Relaxed point defects in Hg2CdTe2Se (Cmc21)

Each is one defect in a periodic cell, named by the atoms that it adds and removes. Nearby atoms may have rearranged, and its site needn't be the most stable one. Unless it was free, the lattice is the bulk crystal's, which may come from another functional.

One interstitial Cl atom (Cd8ClHg16Se8Te16, charge +1), loosely relaxed in HSE06:
49
Lattice="0 -7.8 7.412 0 -7.8 -7.412 13.5337 0 0" pbc="T T T"
Cl 4.991 -6.402 -5.969
Cd 6.798 -8.945 -4.009
Cd 0.034 -5.068 -3.87
Hg 2.062 -9.191 -3.781
Hg 11.317 -9.228 -3.7
Hg 9.097 -5.279 -3.713
Hg 4.735 -5.256 -3.134
Te 4.571 -10.362 -3.024
Te 2.26 -6.521 -2.851
Se 13.52 -10.5 -2.813
Te 8.948 -10.409 -2.821
Se 6.923 -6.606 -2.771
Te 11.403 -6.554 -2.819
Hg 5.152 -10.296 -0.383
Cd 6.906 -14.688 -0.209
Cd 13.439 -10.62 -0.153
Hg 1.971 -13.978 -0.135
Cd 6.886 -6.629 -0.138
Hg 2.3 -6.339 -0.087
Cd 0.136 -2.744 -0.108
Hg 11.139 -14.367 0.03
Hg 9.112 -10.386 -0.037
Hg 11.417 -6.48 -0.023
Hg 9.117 -2.708 -0.02
Hg 4.523 -2.526 0.064
Se 6.888 -1.499 0.809
Te 8.875 -13.031 0.898
Se 13.274 -13.007 0.925
Te 2.202 -9.359 0.889
Te 11.366 -9.12 0.929
Se 6.95 -9.04 0.933
Se 0.094 -5.227 0.885
Te 4.633 -5.25 0.909
Te 11.386 -1.402 0.903
Te 2.239 -1.141 0.854
Te 9.088 -5.306 0.954
Te 3.496 -11.876 1.152
Cd 0.061 -5.118 3.538
Cd 6.772 -9.047 3.594
Hg 2.078 -9.202 3.676
Hg 11.348 -9.175 3.742
Hg 4.673 -5.296 3.762
Hg 9.062 -5.281 3.769
Se 13.519 -10.483 4.643
Te 9.01 -10.437 4.591
Te 4.516 -10.35 4.64
Se 6.832 -6.587 4.601
Te 2.285 -6.527 4.559
Te 11.392 -6.526 4.637

One interstitial Cl atom (Cd8ClHg16Se8Te16, atomic moments summing to 0.7 μB), loosely relaxed in HSE06:
49
Lattice="0 -7.8 7.412 0 -7.8 -7.412 13.5337 0 0" pbc="T T T"
Cl 4.634 -7.234 -5.081
Cd 6.64 -8.834 -3.983
Cd 13.525 -5.06 -3.93
Hg 2.15 -9.104 -3.752
Hg 11.279 -9.192 -3.721
Hg 9 -5.21 -3.73
Te 4.51 -10.41 -2.886
Se 13.498 -10.426 -2.858
Te 8.863 -10.318 -2.868
Te 11.333 -6.509 -2.872
Hg 4.632 -5.36 -2.942
Te 2.091 -6.484 -2.687
Se 6.947 -6.543 -2.609
Cd 6.645 -14.456 -0.266
Cd 13.511 -10.595 -0.22
Cd 13.525 -2.75 -0.221
Hg 2.164 -14.25 -0.138
Hg 9.002 -10.457 -0.07
Hg 4.598 -9.975 -0.123
Hg 11.317 -6.523 -0.069
Hg 8.982 -2.591 -0.057
Cd 6.831 -6.598 0.03
Hg 11.278 -14.299 0.051
Hg 2.058 -6.455 0.126
Hg 4.56 -2.501 0.063
Te 4.473 -12.812 0.523
Se 13.493 -13.008 0.84
Te 2.143 -1.307 0.83
Se 6.841 -1.31 0.763
Te 8.882 -13.08 0.868
Te 11.319 -9.161 0.851
Te 2.149 -9.144 0.886
Se 6.837 -9.085 0.892
Te 4.499 -5.218 0.872
Te 9.059 -5.201 0.929
Se 13.43 -5.147 0.884
Te 11.321 -1.358 0.873
Cd 6.749 -9.025 3.533
Cd 13.48 -5.047 3.526
Hg 2.138 -9.238 3.701
Hg 11.317 -9.074 3.662
Hg 4.569 -5.34 3.689
Hg 8.977 -5.182 3.737
Te 9 -10.371 4.545
Se 13.462 -10.446 4.544
Se 6.78 -6.562 4.496
Te 2.155 -6.53 4.472
Te 4.523 -10.398 4.604
Te 11.3 -6.46 4.628

One interstitial Cl atom (Cd8ClHg16Se8Te16, charge -1), loosely relaxed in HSE06:
49
Lattice="0 -7.8 7.412 0 -7.8 -7.412 13.5337 0 0" pbc="T T T"
Cl 4.596 -7.795 -5.055
Cd 6.649 -8.887 -3.957
Cd 0.004 -5.081 -3.908
Hg 2.187 -9.162 -3.716
Hg 11.262 -9.194 -3.7
Hg 8.976 -5.276 -3.727
Hg 4.608 -5.186 -3.637
Te 4.509 -10.446 -2.809
Se 13.481 -10.425 -2.837
Te 8.861 -10.33 -2.83
Te 11.332 -6.5 -2.85
Te 2.191 -6.45 -2.808
Se 6.819 -6.46 -2.745
Cd 13.466 -2.749 -0.264
Cd 0.013 -10.561 -0.187
Hg 9.058 -2.597 -0.156
Cd 6.654 -14.491 -0.109
Cd 6.787 -6.54 -0.116
Hg 11.33 -14.232 0.024
Hg 8.851 -10.369 -0.002
Hg 4.499 -10.216 -0.03
Hg 11.325 -6.53 -0.027
Hg 2.144 -6.34 -0.015
Hg 2.301 -14.268 0.072
Hg 4.574 -2.501 0.071
Se 6.92 -1.385 0.741
Te 11.285 -9.187 0.824
Te 2.101 -1.379 0.826
Se 0.015 -12.985 0.855
Te 8.928 -13.042 0.863
Te 4.556 -12.825 0.887
Te 2.134 -9.027 0.876
Se 6.732 -8.994 0.878
Te 4.53 -5.202 0.932
Te 9.037 -5.208 0.908
Se 13.452 -5.149 0.872
Te 11.321 -1.313 0.875
Cd 6.741 -8.954 3.533
Cd 13.513 -5.043 3.524
Hg 11.333 -9.074 3.632
Hg 2.154 -9.144 3.691
Hg 8.92 -5.204 3.734
Hg 4.53 -5.318 3.77
Te 9.002 -10.38 4.474
Se 13.473 -10.436 4.506
Te 4.523 -10.314 4.621
Te 2.142 -6.495 4.626
Se 6.755 -6.543 4.613
Te 11.297 -6.448 4.594
